Relaxed structures: I41/a SrMoO4(001) on P-3m1 CaCd2As2(0001)

3 cells of SrMoO4(001) on 5 of CaCd2As2(0001), with [110] along [1-100]; the film is strained by −0.1% and −3.9% in the plane and +2.1% along its normal. The learned potential PET-MAD placed the film on the substrate, for up to three pairs of terminations. DFT then relaxed up to 6 Å on each side of the interface, with the rest of the substrate held and the rest of the film rigid, and the same atoms of each slab alone.

The interface (40 As, 20 Ca, 40 Cd, 21 Mo, 84 O and 21 Sr atoms), relaxed in r2SCAN+rVV10:
226
Lattice="0 7.617 0 -10.9942 -3.8085 0 0 0 64" pbc="T T F"
Cd -8.797 -2.537 7.741
Cd -6.598 1.271 7.741
Cd -2.201 1.271 7.741
Cd -4.399 5.08 7.741
Cd -0.002 5.08 7.741
As -6.601 -1.268 8.31
As -8.8 2.54 8.31
As -4.402 2.54 8.31
As -0.004 2.54 8.31
As -2.203 6.349 8.31
Ca -10.992 -3.804 10.114
Ca -8.793 0.005 10.114
Ca -4.396 0.005 10.114
Ca -6.595 3.813 10.114
Ca -2.197 3.813 10.114
As -8.796 -2.539 11.796
As -6.597 1.27 11.796
As -2.2 1.27 11.796
As -4.398 5.078 11.796
As -0.001 5.078 11.796
Cd -6.596 -1.27 12.707
Cd -8.795 2.539 12.707
Cd -4.398 2.539 12.707
Cd 0 2.539 12.707
Cd -2.199 6.348 12.707
Cd -8.795 -2.539 14.614
Cd -6.596 1.27 14.614
Cd -2.199 1.27 14.614
Cd -4.398 5.078 14.614
Cd 0 5.078 14.614
As -6.596 -1.27 15.552
As -8.795 2.539 15.552
As -4.398 2.539 15.552
As 0 2.539 15.552
As -2.199 6.348 15.552
Ca -8.795 0 17.238
Ca -4.398 0 17.238
Ca 0 0 17.238
Ca -6.596 3.809 17.238
Ca -2.199 3.809 17.238
As -8.795 -2.539 18.925
As -6.596 1.27 18.925
As -2.199 1.27 18.925
As -4.398 5.078 18.925
As 0 5.078 18.925
Cd -6.596 -1.27 19.862
Cd -8.795 2.539 19.862
Cd -4.398 2.539 19.862
Cd 0 2.539 19.862
Cd -2.199 6.348 19.862
Cd -8.795 -2.539 21.769
Cd -6.596 1.27 21.769
Cd -2.199 1.27 21.769
Cd -4.398 5.078 21.769
Cd 0 5.078 21.769
As -6.596 -1.27 22.706
As -8.795 2.539 22.706
As -4.398 2.539 22.706
As 0 2.539 22.706
As -2.199 6.348 22.706
Ca -8.795 0 24.393
Ca -4.398 0 24.393
Ca 0 0 24.393
Ca -6.596 3.809 24.393
Ca -2.199 3.809 24.393
As -8.795 -2.539 26.08
As -6.596 1.27 26.08
As -2.199 1.27 26.08
As -4.398 5.078 26.08
As 0 5.078 26.08
Cd -6.596 -1.27 27.017
Cd -8.795 2.539 27.017
Cd -4.398 2.539 27.017
Cd 0 2.539 27.017
Cd -2.199 6.348 27.017
Cd -8.795 -2.539 28.924
Cd -6.596 1.27 28.924
Cd -2.199 1.27 28.924
Cd -4.398 5.078 28.924
Cd 0 5.078 28.924
As -6.59 -1.263 29.821
As -8.806 2.545 29.825
As -4.382 2.532 29.85
As -0.016 2.529 29.857
As -2.195 6.335 29.878
Ca -8.837 0.018 31.484
Ca -4.38 -0.021 31.533
Ca -6.58 3.831 31.467
Ca -2.195 3.778 31.6
Ca -0.006 7.598 31.565
As -8.742 -2.484 33.126
As -6.653 1.289 33.057
As -10.929 1.259 33.425
As -4.456 5.015 33.376
As -2.228 1.237 33.534
Cd -6.595 -1.165 33.891
Cd -8.731 2.652 33.91
Cd -10.944 -1.309 34.006
Cd -4.519 2.468 33.974
Cd -2.215 6.247 33.959
O -9.953 -1.612 36.219
O -5.692 -0.516 36.178
O -5.982 2.323 36.202
O -9.156 3.218 36.233
O -1.75 3.429 36.267
O -2.404 6.211 36.303
Sr -2.151 1.002 37.026
Sr -5.819 4.706 37.038
Sr -9.59 0.817 37.056
Mo -9.521 -2.989 37.236
Mo -5.851 0.896 37.225
Mo -2.149 4.77 37.303
O -8.037 -2.537 38.108
O -7.361 0.627 38.136
O -3.662 4.331 38.142
O -0.005 0.473 38.157
O -4.356 1.147 38.163
O -0.684 5.036 38.279
O -5.447 -1.353 39.09
O -9.928 -0.705 39.12
O -2.595 -0.718 39.102
O -1.764 2.449 39.136
O -9.102 2.495 39.092
O -6.259 3.142 39.089
Sr -7.676 -1.002 40.136
Mo -4.024 -1.019 40.1
Mo -7.678 2.802 40.097
Sr -4.025 2.782 40.142
Mo -0.35 2.804 40.142
Sr -0.351 6.62 40.178
O -4.364 0.412 41.091
O -7.334 1.369 41.084
O -0.006 1.372 41.124
O -8.027 4.232 41.085
O -0.69 4.233 41.132
O -3.682 5.169 41.092
O -6.207 -1.469 42.161
O -9.159 -0.551 42.159
O -1.83 -0.551 42.159
O -9.871 2.34 42.161
O -2.542 2.34 42.161
O -5.494 3.258 42.159
Mo -9.517 0.893 43.131
Mo -2.187 0.893 43.131
Mo -5.852 4.702 43.131
Sr -9.516 -2.915 43.153
Sr -5.852 0.894 43.153
Sr -2.187 4.702 43.153
O -10.905 0.503 44.151
O -3.575 0.503 44.151
O -8.129 1.282 44.151
O -0.799 1.282 44.151
O -7.24 4.311 44.151
O -4.464 5.091 44.151
O -9.071 -1.399 45.195
O -6.295 -0.621 45.195
O -5.406 2.41 45.195
O -9.96 3.188 45.195
O -2.631 3.188 45.195
O -1.741 6.218 45.195
Mo -7.683 -1.009 46.216
Sr -4.018 -1.011 46.195
Sr -7.683 2.798 46.195
Mo -4.018 2.799 46.216
Sr -0.353 2.798 46.195
Mo -0.354 6.608 46.216
O -7.328 -2.455 47.185
O -8.037 0.435 47.189
O -0.708 0.435 47.189
O -10.993 1.353 47.185
O -3.663 1.353 47.185
O -4.372 4.244 47.189
O -9.871 -1.469 48.231
O -5.494 -0.551 48.229
O -6.207 2.34 48.231
O -9.159 3.258 48.229
O -1.83 3.258 48.229
O -2.542 6.148 48.231
Mo -9.517 -2.915 49.2
Sr -9.516 0.894 49.222
Mo -5.852 0.893 49.2
Sr -2.187 0.894 49.222
Sr -5.852 4.702 49.222
Mo -2.187 4.702 49.2
O -10.905 -3.306 50.221
O -8.129 -2.526 50.221
O -7.24 0.503 50.221
O -4.464 1.282 50.221
O -3.575 4.311 50.221
O -0.799 5.091 50.221
O -5.415 -1.385 51.267
O -9.954 -0.635 51.269
O -2.625 -0.635 51.269
O -9.08 2.424 51.267
O -1.75 2.424 51.267
O -6.29 3.174 51.269
Sr -7.686 -1.01 52.273
Mo -4.021 -1.009 52.281
Mo -7.685 2.8 52.281
Sr -4.021 2.798 52.273
Mo -0.356 2.8 52.281
Sr -0.356 6.607 52.273
O -4.377 0.45 53.231
O -7.337 1.339 53.23
O -0.007 1.339 53.23
O -8.042 4.259 53.231
O -0.712 4.259 53.231
O -3.672 5.148 53.23
O -6.178 -1.416 54.315
O -9.201 -0.606 54.312
O -1.872 -0.606 54.312
O -9.843 2.392 54.315
O -2.514 2.392 54.315
O -5.536 3.203 54.312
Sr -9.524 -2.915 55.237
Mo -9.523 0.892 55.243
Sr -5.859 0.893 55.237
Mo -2.193 0.892 55.243
Mo -5.858 4.701 55.243
Sr -2.195 4.702 55.237
O -10.93 0.622 56.248
O -3.601 0.622 56.248
O -8.117 1.163 56.249
O -0.788 1.163 56.249
O -7.266 4.431 56.248
O -4.452 4.972 56.249

The strained slab of I41/a SrMoO4(001) alone (21 Mo, 84 O and 21 Sr atoms), relaxed in r2SCAN+rVV10:
126
Lattice="0 7.617 0 -10.9942 -3.8085 0 0 0 33.6" pbc="T T F"
O -9.797 -1.505 6.774
O -5.579 -0.525 6.774
O -6.134 2.301 6.773
O -9.241 3.287 6.774
O -1.912 3.287 6.773
O -2.467 6.112 6.774
Sr -9.518 0.891 7.703
Sr -2.189 0.891 7.703
Sr -5.854 4.697 7.703
Mo -9.519 -2.918 7.774
Mo -5.855 0.889 7.774
Mo -2.189 4.7 7.773
O -8.04 -2.58 8.722
O -7.332 0.552 8.723
O -0.003 0.552 8.722
O -4.376 1.228 8.72
O -3.668 4.361 8.722
O -0.711 5.037 8.721
O -5.44 -1.359 9.714
O -9.933 -0.669 9.714
O -2.603 -0.669 9.714
O -9.104 2.45 9.714
O -1.775 2.449 9.714
O -6.268 3.139 9.714
Sr -7.686 -1.015 10.73
Mo -4.021 -1.015 10.717
Mo -7.686 2.794 10.717
Sr -4.021 2.793 10.73
Mo -0.357 2.794 10.717
Sr -0.357 6.602 10.73
O -4.374 0.418 11.699
O -7.335 1.361 11.699
O -0.005 1.361 11.699
O -8.038 4.226 11.7
O -0.709 4.226 11.7
O -3.67 5.169 11.698
O -6.21 -1.474 12.757
O -9.163 -0.556 12.755
O -1.834 -0.556 12.755
O -9.875 2.334 12.757
O -2.546 2.334 12.757
O -5.498 3.253 12.755
Sr -9.52 -2.92 13.749
Mo -9.52 0.888 13.727
Sr -5.856 0.889 13.749
Mo -2.191 0.888 13.727
Mo -5.856 4.697 13.727
Sr -2.191 4.697 13.749
O -10.908 0.498 14.747
O -3.579 0.498 14.747
O -8.133 1.277 14.747
O -0.803 1.277 14.747
O -7.244 4.306 14.747
O -4.468 5.086 14.747
O -9.075 -1.404 15.791
O -6.299 -0.626 15.791
O -5.41 2.405 15.791
O -9.964 3.183 15.791
O -2.635 3.183 15.791
O -1.745 6.213 15.791
Mo -7.687 -1.014 16.812
Sr -4.022 -1.016 16.791
Sr -7.686 2.793 16.791
Mo -4.022 2.794 16.812
Sr -0.357 2.793 16.791
Mo -0.357 6.603 16.812
O -7.332 -2.46 17.781
O -8.041 0.43 17.785
O -0.712 0.43 17.785
O -3.667 1.348 17.781
O -4.376 4.238 17.785
O -0.003 5.157 17.781
O -9.875 -1.474 18.827
O -5.498 -0.556 18.825
O -6.21 2.335 18.827
O -9.163 3.253 18.825
O -1.834 3.253 18.825
O -2.546 6.143 18.827
Mo -9.52 -2.92 19.797
Sr -9.52 0.889 19.819
Mo -5.856 0.888 19.797
Sr -2.191 0.889 19.819
Sr -5.856 4.697 19.819
Mo -2.191 4.697 19.797
O -10.908 -3.311 20.817
O -8.133 -2.531 20.817
O -7.244 0.498 20.817
O -4.468 1.277 20.817
O -3.579 4.306 20.817
O -0.803 5.086 20.817
O -5.419 -1.39 21.863
O -9.958 -0.64 21.865
O -2.629 -0.64 21.865
O -9.084 2.418 21.863
O -1.754 2.418 21.863
O -6.293 3.168 21.865
Sr -7.689 -1.016 22.869
Mo -4.024 -1.014 22.877
Mo -7.689 2.795 22.877
Sr -4.025 2.793 22.869
Mo -0.36 2.795 22.877
Sr -0.36 6.601 22.869
O -4.381 0.445 23.827
O -7.34 1.334 23.826
O -0.011 1.334 23.826
O -8.046 4.253 23.827
O -0.716 4.253 23.827
O -3.676 5.143 23.826
O -6.182 -1.421 24.911
O -9.205 -0.611 24.908
O -1.875 -0.611 24.908
O -9.847 2.387 24.911
O -2.518 2.387 24.911
O -5.54 3.198 24.908
Sr -9.528 -2.92 25.833
Mo -9.527 0.887 25.839
Sr -5.863 0.888 25.833
Mo -2.197 0.887 25.839
Mo -5.862 4.696 25.839
Sr -2.198 4.697 25.833
O -10.934 0.617 26.844
O -3.605 0.617 26.844
O -8.121 1.158 26.845
O -0.791 1.158 26.845
O -7.269 4.425 26.844
O -4.456 4.967 26.845
